Relaxed structures from a DFT study of these cases:
- H2 adsorbed on methylated amorphous SiO2 (a model of SiOCH), with 2.8 Si-CH3 and 1.4 OH per nm², carrying the product of Ru(chd)(CO)3 → Ru(chd)(CO)2* + CO
- the reaction Ru(chd)(CO)2* + H2 → Ru(chd)(CO)2(H2) (which leaves the surface) on methylated amorphous SiO2 (a model of SiOCH), with 2.8 Si-CH3 and 1.4 OH per nm², carrying the product of Ru(chd)(CO)3 → Ru(chd)(CO)2* + CO
- the reaction Ru(chd)(CO)2* + H2 → RuH(CO)2(chd·H)* (and then RuC8H10O2 leaves to the gas) on methylated amorphous SiO2 (a model of SiOCH), with 2.8 Si-CH3 and 1.4 OH per nm², carrying the product of Ru(chd)(CO)3 → Ru(chd)(CO)2* + CO
- the reaction Ru(chd)(CO)2* + H2 → Ru(chd)(CO)(H2)* + CO on methylated amorphous SiO2 (a model of SiOCH), with 2.8 Si-CH3 and 1.4 OH per nm², carrying the product of Ru(chd)(CO)3 → Ru(chd)(CO)2* + CO

They can include metastable forms and reference structures, such as a clean host or a free molecule. Learned potentials proposed many of the starting structures, and made any amorphous part.

A slab (C12H28O58RuSi29), relaxed in r2SCAN+rVV10 with the first 34 atoms held:
128
Lattice="12.0481 0 0 -0.1842 12.0409 0 0 0 30" pbc="T T F"
H 6.495 8.504 6
H 1.397 2.37 6.221
H 5.891 4.253 6.189
H 11.44 11.547 6.235
O 0.269 11.591 6.618
O 0.771 2.226 6.933
O 8.161 3.645 7.092
H 10.633 4.226 7.212
Si 6.606 3.958 7.436
Si 6.571 8.685 7.449
Si 0.771 0.764 7.654
O 7.192 10.182 7.744
H 2.94 4.14 7.884
Si 9.444 3.98 8.027
O 5.941 2.668 8.148
O 7.549 7.546 8.092
O 5.076 8.57 8.086
O 2.237 0.405 8.21
O 6.488 5.182 8.481
O 9.145 0.083 8.704
O 11.695 0.874 8.784
O 9.067 5.368 8.81
O 3.884 10.753 8.875
O 9.703 2.679 8.951
Si 7.654 6.183 8.968
Si 7.948 10.878 9.001
Si 3.326 0.06 9.346
Si 10.2 1.178 9.301
Si 4.285 9.267 9.312
O 8.806 9.659 9.647
O 2.968 8.441 9.835
O 6.863 11.426 10.101
O 5.329 9.28 10.562
O 2.308 11.819 10.685
Si 3.02 4.296 9.329
O 3.015 5.891 9.463
O 4.471 1.164 9.662
Si 5.368 2.513 9.668
O 4.388 3.746 9.99
O 1.809 3.587 10.144
O 7.311 6.458 10.519
Si 2.849 7.021 10.575
O 6.541 2.622 10.801
O 10.334 1.096 10.904
Si 9.199 9.483 11.214
O 1.403 6.78 11.276
O 11.732 3.276 11.539
O 10.676 10.032 11.492
O 4.134 7.031 11.579
Si 1.305 3.315 11.661
O 9.019 7.969 11.717
Si 7.09 11.469 11.717
Si 10.469 2.351 11.918
O 9.039 3.161 11.869
Si 4.967 8.4 11.916
Si 7.577 2.412 12.034
Si 7.676 7.091 11.955
Si 2.007 0.287 12.134
O 7.942 0.848 12.058
O 8.173 10.353 12.098
O 1.953 1.921 12.218
O 0.322 11.814 12.357
O 6.407 7.965 12.513
O 1.711 4.569 12.634
Si 1.172 6.114 12.745
O 5.86 11.275 12.744
Si 11.421 10.601 12.805
O 3.973 9.25 12.861
O 8.007 5.979 13.051
O 0.221 9.341 13.347
O 2.741 11.619 13.264
O 10.773 1.831 13.41
O 11.723 6.094 13.369
O 7.058 2.766 13.525
H 9.168 3.908 13.749
O 1.949 7.182 13.709
O 10.389 11.266 13.891
Si 3.359 10.277 13.956
Si 1.14 8.458 14.358
Si 5.962 11.255 14.415
Si 10.274 0.724 14.474
O 9.139 4.286 14.638
Si 8.507 5.796 14.595
H 7.087 9.136 14.635
O 8.748 1.038 14.827
H 8.28 10.421 14.784
O 6.203 0.742 14.918
Si 7.342 1.891 14.915
O 2.259 9.501 14.873
O 4.53 10.711 14.949
Si 11.327 6.435 14.953
O 9.746 6.804 14.958
C 7.266 10.132 15.045
O 0.119 7.782 15.409
H 6.219 5.625 15.466
O 11.144 0.953 15.847
H 0.012 1.227 15.773
H 11.371 4.117 15.761
C 7.134 6.137 15.763
H 6.933 7.211 15.77
H 0.861 4.959 16.069
C 11.821 5.06 16.07
H 10.393 9.726 16.052
H 7.183 10.085 16.133
H 6.348 3.535 16.42
C 7.178 2.831 16.474
H 8.084 3.369 16.74
H 0.604 10.52 16.743
H 7.385 5.846 16.784
H 11.513 5.265 17.098
C 10.56 9.918 17.107
H 6.95 2.111 17.261
C 11.863 10.363 17.475
H 8.752 8.983 17.772
H 10.18 7.985 17.943
C 8.583 12.008 17.926
Ru 10.45 11.999 17.922
C 9.806 9.01 18.058
O 7.444 11.855 18.065
C -0.016 10.797 18.806
C 10.859 1.556 18.887
H 0.92 11.205 19.165
O 10.978 2.525 19.503
C 9.964 9.483 19.514
C 10.805 10.743 19.582
H 8.987 9.688 19.958
H 10.427 8.703 20.131
H 10.839 11.207 20.563
